Relaxed structures: P-31c Ti3O(0001) on Pm-3m ScPt(110)

4 cells of Ti3O(0001) on 6 of ScPt(110), with [1-100] along [1-10]; the film is strained by +4.5% and −4.0% in the plane and −0.1% along its normal. The learned potential PET-MAD placed the film on the substrate, for up to three pairs of terminations. DFT then relaxed up to 6 Å on each side of the interface, with the rest of the substrate held and the rest of the film rigid, and the same atoms of each slab alone.

The interface (24 O, 30 Pt, 30 Sc and 72 Ti atoms), relaxed in r2SCAN+rVV10:
156
Lattice="0 9.2831 0 -9.8462 0 0 0 0 38.4" pbc="T T F"
Sc -9.843 4.632 7.074
Sc -6.561 4.632 7.074
Sc -3.279 4.632 7.074
Sc -9.843 9.274 7.074
Sc -6.561 9.274 7.074
Sc -3.279 9.274 7.074
Pt -8.205 2.309 7.331
Pt -4.923 2.309 7.331
Pt -1.641 2.309 7.331
Pt -8.205 6.95 7.331
Pt -4.923 6.95 7.331
Pt -1.641 6.95 7.331
Sc -6.565 2.311 9.42
Sc -3.282 2.311 9.42
Sc 0 2.311 9.42
Pt -8.209 4.631 9.375
Pt -4.927 4.631 9.375
Pt -1.645 4.631 9.375
Sc -6.565 6.952 9.42
Sc -3.282 6.952 9.42
Sc 0 6.952 9.42
Pt -8.209 9.273 9.375
Pt -4.927 9.273 9.375
Pt -1.645 9.273 9.375
Sc -6.564 0 11.709
Sc -3.282 0 11.709
Sc 0 0 11.709
Pt -8.205 2.321 11.709
Pt -4.923 2.321 11.709
Pt -1.641 2.321 11.709
Sc -6.564 4.641 11.709
Sc -3.282 4.641 11.709
Sc 0 4.641 11.709
Pt -8.205 6.962 11.709
Pt -4.923 6.962 11.709
Pt -1.641 6.962 11.709
Pt -5.005 4.523 13.91
Pt -8.136 4.634 13.896
Sc -9.811 6.904 13.942
Pt -1.517 9.21 13.912
Pt -8.244 9.271 13.913
Pt -4.912 0.046 13.958
Sc -6.59 2.252 13.951
Sc -3.242 2.365 14.004
Pt -1.704 4.731 13.962
Sc -3.291 7.035 14.017
Sc -0.024 2.314 14.203
Sc -6.513 6.936 14.196
Sc -6.557 0.233 16.249
Sc -2.971 0.186 16.161
Sc -6.681 4.15 16.244
Sc -9.782 4.88 16.198
Sc -3.564 4.854 16.185
Sc -9.681 8.798 16.271
Pt -4.7 2.232 16.448
Pt -1.763 2.891 16.492
Pt -1.803 6.854 16.501
Pt -4.772 7.491 16.526
Pt -8.684 2.035 16.733
Pt -7.604 6.725 16.728
Ti -9.299 6.563 18.637
Ti -4.34 0.36 18.745
Ti -1.752 1.718 18.713
Ti -6.739 2.004 18.661
Ti -4.202 3.447 18.725
Ti -1.76 4.951 18.731
Ti -1.786 8.146 18.744
Ti -9.221 3.51 18.769
Ti -4.186 6.435 18.764
Ti -6.681 8.007 18.788
Ti -9.123 0.325 18.908
Ti -6.747 5.059 18.894
Ti -3.582 1.932 20.926
Ti -1.134 3.331 20.938
Ti -6.024 3.364 20.942
Ti -1.132 6.588 20.933
Ti -3.586 8.027 20.932
Ti -6.114 0.346 21.029
Ti -8.489 1.987 20.952
Ti -8.537 5 21.02
Ti -6.007 6.605 20.985
Ti -8.493 7.95 20.962
Ti -1.125 0.323 21.062
Ti -3.607 4.964 21.065
O -5.182 1.866 22.216
O -0.245 1.867 22.236
O -2.73 3.432 22.233
O -7.646 3.465 22.232
O -7.632 6.497 22.241
O -2.719 6.516 22.228
O -5.188 8.103 22.238
O -0.264 8.079 22.241
Ti -9.214 0.325 23.431
Ti -4.303 0.326 23.427
Ti -6.755 4.965 23.434
Ti -1.843 4.963 23.428
Ti -6.792 1.967 23.491
Ti -1.868 1.959 23.492
Ti -9.26 3.363 23.515
Ti -4.336 3.35 23.512
Ti -9.258 6.597 23.497
Ti -4.325 6.606 23.497
Ti -6.797 7.998 23.521
Ti -1.876 7.997 23.519
Ti -6.125 0.403 25.669
Ti -1.202 0.403 25.669
Ti -8.593 1.817 25.691
Ti -3.67 1.817 25.691
Ti -6.147 3.441 25.74
Ti -1.224 3.441 25.74
Ti -8.587 5.045 25.669
Ti -3.664 5.045 25.669
Ti -6.132 6.459 25.691
Ti -1.208 6.459 25.691
Ti -8.609 8.082 25.74
Ti -3.686 8.082 25.74
O -7.738 0.33 26.948
O -2.815 0.33 26.948
O -5.277 4.971 26.948
O -0.354 4.971 26.948
O -5.285 1.893 26.957
O -0.362 1.893 26.957
O -7.746 6.535 26.957
O -2.823 6.535 26.957
Ti -9.339 3.436 28.143
Ti -4.416 3.436 28.143
Ti -6.877 8.077 28.143
Ti -1.954 8.077 28.143
Ti -9.355 0.401 28.211
Ti -4.432 0.401 28.211
Ti -6.904 1.833 28.192
Ti -1.981 1.833 28.192
Ti -6.894 5.042 28.211
Ti -1.971 5.042 28.211
Ti -9.366 6.474 28.192
Ti -4.443 6.474 28.192
Ti -8.667 1.985 30.446
Ti -3.744 1.985 30.446
Ti -6.205 3.358 30.418
Ti -1.282 3.358 30.418
Ti -6.205 6.627 30.446
Ti -1.282 6.627 30.446
Ti -8.666 8 30.418
Ti -3.743 8 30.418
Ti -6.128 0.349 30.464
Ti -1.204 0.349 30.464
Ti -8.589 4.991 30.464
Ti -3.666 4.991 30.464
O -5.41 1.881 31.386
O -0.487 1.881 31.386
O -7.857 3.466 31.387
O -2.934 3.466 31.387
O -7.872 6.522 31.386
O -2.949 6.522 31.386
O -5.395 8.108 31.387
O -0.472 8.108 31.387

The strained slab of P-31c Ti3O(0001) alone (24 O and 72 Ti atoms), relaxed in r2SCAN+rVV10:
96
Lattice="0 9.2831 0 -9.8462 0 0 0 0 25.6" pbc="T T F"
Ti -9.12 0.319 6.53
Ti -4.196 0.319 6.529
Ti -6.641 1.831 6.488
Ti -1.718 1.832 6.488
Ti -9.114 3.492 6.486
Ti -4.191 3.493 6.485
Ti -6.657 4.962 6.53
Ti -1.734 4.96 6.53
Ti -9.104 6.473 6.487
Ti -4.18 6.472 6.487
Ti -6.651 8.133 6.486
Ti -1.729 8.134 6.486
Ti -8.447 1.957 8.638
Ti -3.524 1.958 8.638
Ti -5.985 6.599 8.639
Ti -1.062 6.599 8.638
Ti -6 0.334 8.739
Ti -1.078 0.334 8.739
Ti -5.986 3.347 8.652
Ti -1.063 3.346 8.652
Ti -8.462 4.975 8.739
Ti -3.539 4.975 8.739
Ti -8.447 7.988 8.652
Ti -3.524 7.988 8.652
O -5.119 1.868 9.934
O -0.196 1.868 9.934
O -7.595 3.441 9.938
O -2.672 3.441 9.938
O -7.581 6.51 9.934
O -2.658 6.51 9.934
O -5.133 8.082 9.939
O -0.21 8.082 9.938
Ti -9.17 0.323 11.133
Ti -4.247 0.323 11.133
Ti -6.708 4.965 11.133
Ti -1.785 4.965 11.133
Ti -6.739 1.956 11.2
Ti -1.816 1.955 11.2
Ti -9.206 3.358 11.225
Ti -4.282 3.358 11.225
Ti -9.2 6.597 11.2
Ti -4.277 6.597 11.2
Ti -6.744 8 11.225
Ti -1.821 8 11.225
Ti -6.075 0.401 13.373
Ti -1.152 0.401 13.373
Ti -8.543 1.815 13.395
Ti -3.62 1.815 13.395
Ti -6.097 3.439 13.444
Ti -1.174 3.439 13.444
Ti -8.537 5.043 13.373
Ti -3.614 5.043 13.373
Ti -6.082 6.457 13.395
Ti -1.159 6.457 13.395
Ti -8.559 8.08 13.444
Ti -3.636 8.08 13.444
O -7.688 0.328 14.652
O -2.765 0.328 14.652
O -5.235 1.891 14.661
O -0.312 1.891 14.661
O -5.227 4.969 14.652
O -0.304 4.969 14.652
O -7.696 6.533 14.661
O -2.773 6.533 14.661
Ti -9.289 3.434 15.847
Ti -4.366 3.434 15.847
Ti -6.827 8.075 15.847
Ti -1.904 8.075 15.847
Ti -9.305 0.399 15.915
Ti -4.382 0.399 15.915
Ti -6.854 1.831 15.896
Ti -1.931 1.831 15.896
Ti -6.844 5.04 15.915
Ti -1.921 5.04 15.915
Ti -9.316 6.473 15.896
Ti -4.393 6.473 15.896
Ti -6.155 3.357 18.122
Ti -1.232 3.357 18.122
Ti -8.617 7.998 18.122
Ti -3.693 7.998 18.122
Ti -6.078 0.347 18.168
Ti -1.155 0.347 18.168
Ti -8.617 1.983 18.15
Ti -3.694 1.983 18.15
Ti -8.539 4.989 18.168
Ti -3.616 4.989 18.168
Ti -6.155 6.625 18.15
Ti -1.232 6.625 18.15
O -5.36 1.879 19.09
O -0.437 1.879 19.09
O -7.807 3.464 19.091
O -2.884 3.464 19.091
O -7.822 6.52 19.09
O -2.899 6.52 19.09
O -5.345 8.106 19.091
O -0.422 8.106 19.091

The interface (24 O, 30 Pt, 30 Sc and 72 Ti atoms), relaxed in r2SCAN+rVV10:
156
Lattice="0 9.2831 0 -9.8462 0 0 0 0 38.4" pbc="T T F"
Sc -9.843 4.632 6.99
Sc -6.561 4.632 6.99
Sc -3.279 4.632 6.99
Sc -9.843 9.274 6.99
Sc -6.561 9.274 6.99
Sc -3.279 9.274 6.99
Pt -8.205 2.309 7.247
Pt -4.923 2.309 7.247
Pt -1.641 2.309 7.247
Pt -8.205 6.95 7.247
Pt -4.923 6.95 7.247
Pt -1.641 6.95 7.247
Sc -6.565 2.311 9.336
Sc -3.282 2.311 9.336
Sc 0 2.311 9.336
Pt -8.209 4.631 9.291
Pt -4.927 4.631 9.291
Pt -1.645 4.631 9.291
Sc -6.565 6.952 9.336
Sc -3.282 6.952 9.336
Sc 0 6.952 9.336
Pt -8.209 9.273 9.291
Pt -4.927 9.273 9.291
Pt -1.645 9.273 9.291
Sc -6.564 0 11.625
Sc -3.282 0 11.625
Sc 0 0 11.625
Pt -8.205 2.321 11.625
Pt -4.923 2.321 11.625
Pt -1.641 2.321 11.625
Sc -6.564 4.641 11.625
Sc -3.282 4.641 11.625
Sc 0 4.641 11.625
Pt -8.205 6.962 11.625
Pt -4.923 6.962 11.625
Pt -1.641 6.962 11.625
Pt -4.929 0.005 13.771
Pt -1.557 0.014 13.837
Pt -1.736 4.643 13.78
Pt -8.287 0.007 13.885
Pt -8.005 4.651 13.949
Pt -4.964 4.654 13.911
Sc -6.53 2.326 13.989
Sc -3.277 2.325 13.953
Sc -0.001 2.342 13.95
Sc -6.543 6.975 13.984
Sc -3.278 6.967 13.952
Sc -0.009 6.955 13.956
Sc -3.181 0.011 16.038
Sc -9.838 4.636 16.023
Sc -3.348 4.646 16.137
Sc -6.542 9.27 16.087
Sc -0.127 0.029 16.223
Pt -8.248 2.216 16.17
Pt -8.311 7.095 16.193
Sc -6.482 4.69 16.301
Pt -4.756 2.005 16.436
Pt -1.705 2.651 16.43
Pt -1.686 6.637 16.408
Pt -4.714 7.277 16.444
O -4.709 4.631 17.716
O -1.962 9.278 17.683
O -9.419 4.625 17.931
O -6.86 9.263 18.013
Ti -8.527 3.133 18.734
Ti -3.685 3.137 18.732
Ti -8.518 6.109 18.739
Ti -3.688 6.118 18.738
Ti -1.168 1.478 18.774
Ti -6.06 7.731 18.847
Ti -1.161 7.785 18.759
Ti -6.055 1.51 18.851
Ti -1.258 4.626 18.878
Ti -8.544 9.265 18.925
Ti -3.657 9.26 18.894
Ti -6.14 4.608 19.102
Ti -7.864 1.608 21.021
Ti -2.945 1.62 20.978
Ti -0.481 2.995 21.007
Ti -0.483 6.25 21.002
Ti -7.862 7.637 21.025
Ti -2.942 7.62 20.979
Ti -5.389 2.992 21.067
Ti -3.003 4.62 21.096
Ti -5.391 6.246 21.064
Ti -5.418 9.26 21.141
Ti -0.534 9.261 21.105
Ti -7.928 4.619 21.163
O -9.474 1.509 22.299
O -4.527 1.509 22.309
O -7.019 3.082 22.324
O -2.094 3.092 22.294
O -2.084 6.149 22.29
O -7.008 6.16 22.319
O -9.484 7.733 22.303
O -4.537 7.731 22.311
Ti -6.147 4.612 23.518
Ti -1.224 4.612 23.518
Ti -8.608 9.254 23.518
Ti -3.685 9.254 23.518
Ti -6.162 1.596 23.562
Ti -1.239 1.596 23.562
Ti -8.631 3.01 23.581
Ti -3.708 3.01 23.581
Ti -8.624 6.238 23.562
Ti -3.701 6.238 23.562
Ti -6.169 7.652 23.581
Ti -1.246 7.652 23.581
Ti -5.428 0.044 25.739
Ti -0.504 0.044 25.739
Ti -7.889 4.686 25.739
Ti -2.966 4.686 25.739
Ti -7.896 1.458 25.761
Ti -2.973 1.458 25.761
Ti -5.45 3.081 25.809
Ti -0.527 3.081 25.809
Ti -5.434 6.1 25.761
Ti -0.511 6.1 25.761
Ti -7.911 7.723 25.809
Ti -2.988 7.723 25.809
O -9.509 1.536 27.026
O -4.586 1.536 27.026
O -9.507 4.61 27.015
O -4.584 4.61 27.015
O -7.048 6.178 27.026
O -2.125 6.178 27.026
O -7.046 9.252 27.015
O -2.123 9.252 27.015
Ti -8.65 3.076 28.232
Ti -3.727 3.076 28.232
Ti -6.189 7.718 28.232
Ti -1.265 7.718 28.232
Ti -8.672 0.039 28.28
Ti -3.749 0.039 28.28
Ti -6.212 1.47 28.251
Ti -1.289 1.47 28.251
Ti -6.211 4.68 28.28
Ti -1.288 4.68 28.28
Ti -8.674 6.112 28.251
Ti -3.751 6.112 28.251
Ti -8.02 1.54 30.445
Ti -3.097 1.54 30.445
Ti -5.507 2.996 30.446
Ti -0.584 2.996 30.446
Ti -5.558 6.181 30.445
Ti -0.635 6.181 30.445
Ti -7.968 7.638 30.446
Ti -3.045 7.638 30.446
Ti -5.508 0.067 30.476
Ti -0.585 0.067 30.476
Ti -7.97 4.709 30.476
Ti -3.047 4.709 30.476
O -9.663 1.541 31.46
O -4.74 1.541 31.46
O -7.201 6.183 31.46
O -2.278 6.183 31.46

The strained slab of P-31c Ti3O(0001) alone (24 O and 72 Ti atoms), relaxed in r2SCAN+rVV10:
96
Lattice="0 9.2831 0 -9.8462 0 0 0 0 26.88" pbc="T T F"
O -9.382 4.617 6.649
O -4.458 4.617 6.649
O -6.92 9.259 6.648
O -1.997 9.258 6.648
Ti -6.122 1.434 7.606
Ti -1.199 1.434 7.605
Ti -8.58 3.163 7.609
Ti -3.657 3.162 7.609
Ti -8.583 6.075 7.606
Ti -3.66 6.075 7.605
Ti -6.119 7.804 7.609
Ti -1.196 7.804 7.609
Ti -6.105 4.615 7.678
Ti -1.183 4.615 7.678
Ti -8.567 9.257 7.678
Ti -3.644 9.256 7.678
Ti -7.881 1.58 9.79
Ti -2.958 1.58 9.79
Ti -5.42 3.006 9.792
Ti -0.497 3.006 9.792
Ti -5.42 6.221 9.79
Ti -0.496 6.221 9.79
Ti -7.881 7.647 9.792
Ti -2.958 7.647 9.792
Ti -7.902 4.615 9.898
Ti -2.978 4.615 9.898
Ti -5.44 9.257 9.898
Ti -0.517 9.257 9.898
O -9.483 1.512 11.081
O -4.56 1.511 11.081
O -7.032 3.078 11.085
O -2.109 3.078 11.085
O -7.022 6.153 11.081
O -2.099 6.153 11.081
O -9.494 7.719 11.085
O -4.571 7.719 11.085
Ti -6.181 1.59 12.34
Ti -1.258 1.59 12.34
Ti -6.165 4.606 12.296
Ti -1.242 4.606 12.296
Ti -8.643 6.232 12.34
Ti -3.719 6.232 12.34
Ti -8.627 9.248 12.296
Ti -3.704 9.248 12.296
Ti -8.649 3.005 12.359
Ti -3.726 3.005 12.359
Ti -6.188 7.646 12.359
Ti -1.265 7.646 12.359
Ti -5.446 0.038 14.517
Ti -0.523 0.038 14.517
Ti -7.914 1.453 14.539
Ti -2.991 1.453 14.539
Ti -7.908 4.68 14.517
Ti -2.985 4.68 14.517
Ti -5.453 6.094 14.539
Ti -0.529 6.094 14.539
Ti -5.468 3.076 14.587
Ti -0.545 3.076 14.587
Ti -7.93 7.717 14.587
Ti -3.007 7.717 14.587
O -9.528 1.53 15.804
O -4.605 1.53 15.804
O -9.526 4.604 15.793
O -4.603 4.604 15.793
O -7.066 6.172 15.804
O -2.143 6.172 15.804
O -7.064 9.246 15.793
O -2.141 9.246 15.793
Ti -6.231 1.465 17.029
Ti -1.308 1.465 17.029
Ti -8.669 3.07 17.01
Ti -3.746 3.07 17.01
Ti -8.693 6.106 17.029
Ti -3.769 6.106 17.029
Ti -6.207 7.712 17.01
Ti -1.284 7.712 17.01
Ti -8.691 0.033 17.059
Ti -3.768 0.033 17.059
Ti -6.23 4.675 17.059
Ti -1.306 4.675 17.059
Ti -8.038 1.534 19.224
Ti -3.115 1.534 19.224
Ti -5.525 2.99 19.224
Ti -0.602 2.99 19.224
Ti -5.577 6.175 19.224
Ti -0.654 6.175 19.224
Ti -7.987 7.632 19.224
Ti -3.064 7.632 19.224
Ti -5.527 0.061 19.254
Ti -0.604 0.061 19.254
Ti -7.988 4.703 19.254
Ti -3.065 4.703 19.254
O -9.681 1.535 20.238
O -4.758 1.535 20.238
O -7.22 6.177 20.238
O -2.297 6.177 20.238
